Relaxed structures from a DFT study of gaseous AlH2(hmds); name: (bis(trimethylsilyl)amido)dihydridoaluminium

They can include metastable forms and fragments. An ion may have rearranged or come apart. Learned potentials proposed many of the starting structures.

The neutral form of AlH2(hmds) (1 Al, 6 C, 20 H, 1 N and 2 Si atoms, singlet), relaxed in ωB97X-D3(BJ):
30
pbc="F F F"
Al -0.02 -1.33 -2.16
H -0.478 -0.645 -3.513
H 0.431 -2.849 -2.164
C -0.965 2.432 -0.743
Si 0.496 1.265 -0.696
C 1.515 1.533 -2.251
C 1.589 1.69 0.766
N -0.006 -0.395 -0.641
Si -0.496 -1.187 0.824
C -1.57 -0.065 1.872
C -1.527 -2.692 0.378
C 0.975 -1.76 1.828
H -1.614 2.201 -1.603
H -1.576 2.361 0.17
H -0.629 3.477 -0.845
H 2.353 0.818 -2.318
H 0.913 1.445 -3.168
H 1.954 2.544 -2.239
H 1.912 2.741 0.692
H 2.492 1.06 0.777
H 1.079 1.568 1.733
H -2.479 0.232 1.324
H -1.886 -0.6 2.782
H -1.052 0.852 2.19
H -1.957 -3.133 1.292
H -2.373 -2.427 -0.28
H -0.935 -3.474 -0.12
H 0.647 -2.319 2.72
H 1.614 -2.426 1.228
H 1.593 -0.915 2.168

The cation of AlH2(hmds) (1 Al, 6 C, 20 H, 1 N and 2 Si atoms, charge +1, doublet), relaxed in ωB97X-D3(BJ):
30
pbc="F F F"
Al -0.014 -1.258 -2.035
H -1.266 -0.957 -2.928
H 1.233 -2.193 -2.182
C -0.906 2.456 -0.714
Si 0.623 1.403 -0.644
C 1.481 1.285 -2.299
C 1.763 1.797 0.761
N -0.002 -0.269 -0.438
Si -0.62 -1.203 0.967
C -1.749 -0.123 1.961
C -1.491 -2.622 0.121
C 0.913 -1.747 1.864
H -1.6 2.122 -1.501
H -1.438 2.464 0.249
H -0.604 3.491 -0.945
H 2.354 0.612 -2.271
H 0.797 0.963 -3.109
H 1.849 2.273 -2.62
H 2.176 2.809 0.62
H 2.608 1.094 0.811
H 1.234 1.785 1.726
H -2.596 0.243 1.362
H -2.159 -0.703 2.803
H -1.213 0.742 2.382
H -1.855 -3.354 0.86
H -2.368 -2.29 -0.459
H -0.816 -3.203 -0.538
H 0.614 -2.418 2.687
H 1.598 -2.304 1.207
H 1.453 -0.894 2.3

The anion of AlH2(hmds) (1 Al, 6 C, 20 H, 1 N and 2 Si atoms, charge -1, doublet), relaxed in ωB97X-D3(BJ):
30
pbc="F F F"
Al 2.253 -1.121 -0.888
H 3.043 0.087 -1.65
H 1.777 -2.26 -1.961
C -0.858 2.099 0.734
Si 0.596 1.353 -0.226
C 0.325 1.884 -2.014
C 2.11 2.248 0.443
N 0.722 -0.341 -0.07
Si -0.549 -1.366 0.413
C -1.208 -0.998 2.148
C -2.023 -1.272 -0.765
C -0.028 -3.171 0.474
H -1.829 1.663 0.451
H -0.732 1.979 1.821
H -0.9 3.18 0.517
H 1.149 1.518 -2.645
H -0.616 1.456 -2.399
H 0.269 2.983 -2.107
H 1.999 3.34 0.33
H 3.019 1.927 -0.087
H 2.24 2.022 1.515
H -1.766 -0.053 2.207
H -1.883 -1.811 2.47
H -0.373 -0.947 2.867
H -2.837 -1.948 -0.452
H -2.432 -0.25 -0.826
H -1.7 -1.565 -1.778
H -0.874 -3.785 0.828
H 0.287 -3.534 -0.515
H 0.819 -3.314 1.164

The neutral form of AlH(hmds) (1 Al, 6 C, 19 H, 1 N and 2 Si atoms, doublet), relaxed in ωB97X-D3(BJ):
29
pbc="F F F"
Al -0.739 -2.091 -1.55
H 0.458 -2.977 -2.168
C 2.608 -0.018 -0.502
Si 1.181 -0.782 0.437
C 1.59 -2.579 0.789
C 1.002 0.068 2.097
N -0.291 -0.698 -0.498
Si -1.303 0.719 -0.469
C -2.485 0.657 -1.926
C -2.334 0.82 1.09
C -0.28 2.279 -0.649
H 3.549 -0.114 0.065
H 2.744 -0.525 -1.471
H 2.439 1.051 -0.7
H 0.754 -3.089 1.297
H 2.465 -2.635 1.458
H 1.834 -3.141 -0.124
H 0.216 -0.409 2.704
H 0.768 1.14 2.018
H 1.952 -0.024 2.649
H -1.95 0.594 -2.889
H -3.18 -0.196 -1.866
H -3.093 1.577 -1.948
H -2.94 -0.093 1.211
H -1.718 0.939 1.993
H -3.024 1.678 1.037
H 0.437 2.421 0.173
H -0.945 3.159 -0.665
H 0.286 2.268 -1.594

The cation of AlH(hmds) (1 Al, 6 C, 19 H, 1 N and 2 Si atoms, charge +1, singlet), relaxed in ωB97X-D3(BJ):
29
pbc="F F F"
Al -0.141 1.799 1.412
H 0.077 2.658 2.684
C -0.325 -2.446 1.344
Si 0.947 -1.2 0.807
C 1.753 -1.716 -0.789
C 2.187 -0.863 2.154
N 0.119 0.337 0.516
Si -0.796 0.888 -0.834
C 0.165 1.292 -2.356
C -1.338 2.692 -0.076
C -2.371 -0.02 -1.148
H -0.826 -2.139 2.275
H 0.148 -3.425 1.528
H -1.099 -2.594 0.573
H 1.006 -1.912 -1.577
H 2.317 -2.651 -0.645
H 2.458 -0.955 -1.16
H 1.699 -0.498 3.074
H 2.729 -1.782 2.426
H 2.938 -0.12 1.839
H 1.028 1.94 -2.141
H 0.553 0.361 -2.8
H -0.465 1.782 -3.115
H -1.916 2.889 -0.995
H -2.11 2.817 0.712
H -0.651 3.563 -0.041
H -2.98 -0.122 -0.237
H -2.13 -1.037 -1.501
H -2.977 0.463 -1.93

The anion of AlH(hmds) (1 Al, 6 C, 19 H, 1 N and 2 Si atoms, charge -1, singlet), relaxed in ωB97X-D3(BJ):
29
pbc="F F F"
Al -0.48 2.62 1.118
H -1.104 1.969 2.576
C -2.095 -0.824 1.713
Si -0.277 -0.484 1.352
C 0.352 -2.111 0.592
C 0.694 -0.393 2.964
N -0.053 0.889 0.346
Si 0.316 0.772 -1.319
C -1.033 -0.14 -2.283
C 1.951 -0.109 -1.686
C 0.487 2.442 -2.165
H -2.561 0.059 2.176
H -2.628 -1.049 0.773
H -2.215 -1.686 2.391
H -0.064 -2.329 -0.403
H 1.451 -2.124 0.515
H 0.057 -2.935 1.265
H 0.385 0.477 3.561
H 0.541 -1.31 3.56
H 1.772 -0.305 2.745
H -0.772 -0.222 -3.352
H -1.215 -1.154 -1.896
H -1.98 0.421 -2.205
H 2.76 0.332 -1.08
H 2.214 0.022 -2.75
H 1.917 -1.188 -1.476
H 0.729 2.279 -3.231
H 1.286 3.046 -1.707
H -0.436 3.037 -2.094
